Relaxed structures: R-3 CrCl3(0001) on R-3m Ca2Pt3O8(0001)

1 cell of CrCl3(0001) on 1 of Ca2Pt3O8(0001), with [11-20] along [1-210]; the film is strained by +4.6% and +4.6% in the plane and −5.1% along its normal. The learned potential PET-MAD placed the film on the substrate, for up to three pairs of terminations. DFT then relaxed up to 6 Å on each side of the interface, with the rest of the substrate held and the rest of the film rigid, and the same atoms of each slab alone.

The interface (10 Ca, 24 Cl, 8 Cr, 40 O and 15 Pt atoms), relaxed in r2SCAN+rVV10:
97
Lattice="6.2275 0 0 -3.1138 5.3932 0 0 0 60.48" pbc="T T F"
Ca 6.223 0.005 7.707
O 4.475 1.016 8.348
O 1.746 1.011 8.352
O 3.114 3.379 8.351
O 0.001 3.599 8.427
Pt 3.113 0.012 9.416
Pt 1.563 2.697 9.416
Pt 4.664 2.698 9.416
O 3.111 1.802 10.405
O -0.001 1.978 10.491
O -1.403 4.41 10.495
O 1.402 4.41 10.492
Ca 0 0.002 11.676
Ca 0 3.596 12.282
O 0 1.61 13.429
O -1.72 4.588 13.429
O 1.72 4.588 13.429
O 3.114 1.798 13.557
Pt 1.557 0.899 14.521
Pt 4.671 0.899 14.521
Pt 3.114 3.595 14.521
O 0 0 15.485
O 3.114 0.188 15.612
O 1.72 2.603 15.612
O 4.508 2.603 15.612
Ca 0 3.595 16.746
Ca 3.114 1.798 17.399
O -1.394 2.791 18.532
O 1.394 2.791 18.532
O 0 5.205 18.532
O 0 0 18.66
Pt 0 1.798 19.624
Pt -1.557 4.494 19.624
Pt 1.557 4.494 19.624
O 0 3.595 20.588
O 1.394 0.805 20.715
O 4.833 0.805 20.715
O 3.114 3.783 20.715
Ca 3.114 1.798 21.849
Ca 0 0 22.502
O 1.72 0.993 23.635
O 4.508 0.993 23.635
O 3.114 3.408 23.635
O 0 3.595 23.763
Pt 3.114 0 24.727
Pt -1.557 2.697 24.727
Pt 1.557 2.697 24.727
O 3.114 1.798 25.691
O 0 1.986 25.818
O -1.394 4.4 25.818
O 1.394 4.4 25.818
Ca 0 0 26.96
Ca 0 3.595 27.607
O 0.003 1.612 28.741
O -1.721 4.584 28.742
O 1.715 4.592 28.741
O 3.113 1.798 28.851
Pt 1.563 0.9 29.82
Pt 4.666 0.905 29.82
Pt 3.109 3.589 29.82
O 6.226 0 30.78
O 3.12 0.16 30.837
O 1.69 2.611 30.836
O 4.528 2.624 30.837
Ca -0.002 3.596 31.817
Cl 1.962 0.161 33.816
Cl 5.107 1.612 33.815
Cl 2.279 3.599 33.82
Cr 3.119 1.799 35.161
Cr -3.112 5.393 35.188
Cl 4.22 0.153 36.449
Cl 1.131 1.658 36.452
Cl 3.987 3.587 36.453
Cl -0.92 1.8 39.449
Cl 2.014 3.695 39.449
Cl -1.094 5.289 39.449
Cr 0 0 40.71
Cr 0 3.595 40.715
Cl 0.921 1.794 41.976
Cl -2.02 3.698 41.976
Cl 1.1 5.293 41.976
Cl 2.194 0.003 44.891
Cl 5.128 1.897 44.891
Cl 2.02 3.492 44.891
Cr 3.114 1.797 46.157
Cr 0 3.595 46.152
Cl 1.094 1.901 47.418
Cl -2.014 3.495 47.418
Cl 0.921 5.389 47.418
Cl 2.014 0.1 50.333
Cl 5.134 1.694 50.333
Cl 2.194 3.598 50.333
Cr 0 0 51.598
Cr 3.114 1.797 51.594
Cl 4.208 0.103 52.86
Cl 1.1 1.697 52.86
Cl 4.034 3.592 52.86

The strained slab of R-3 CrCl3(0001) alone (24 Cl and 8 Cr atoms), relaxed in r2SCAN+rVV10:
32
Lattice="6.2275 0 0 -3.1138 5.3932 0 0 0 32" pbc="T T F"
Cl 1.985 0.156 6.518
Cl 5.102 1.637 6.519
Cl 2.261 3.595 6.519
Cr 3.116 1.796 7.811
Cr -3.112 5.391 7.815
Cl 4.234 0.146 9.1
Cl 1.128 1.653 9.099
Cl 3.983 3.589 9.101
Cl -0.919 1.799 12.016
Cl 2.016 3.694 12.016
Cl -1.092 5.288 12.016
Cr 0.002 3.594 13.281
Cr -3.112 5.392 13.277
Cl 0.922 1.793 14.543
Cl -2.018 3.697 14.543
Cl 1.101 5.291 14.543
Cl 2.195 0.002 17.457
Cl 5.13 1.896 17.457
Cl 2.022 3.49 17.457
Cr 3.115 1.796 18.723
Cr 0.002 3.594 18.719
Cl 1.095 1.899 19.984
Cl -2.013 3.494 19.984
Cl 0.922 5.388 19.984
Cl 2.016 0.099 22.899
Cl 5.135 1.693 22.899
Cl 2.195 3.597 22.899
Cr 3.115 1.796 24.161
Cr -3.112 5.392 24.165
Cl 4.209 0.102 25.426
Cl 1.101 1.696 25.426
Cl 4.036 3.591 25.426
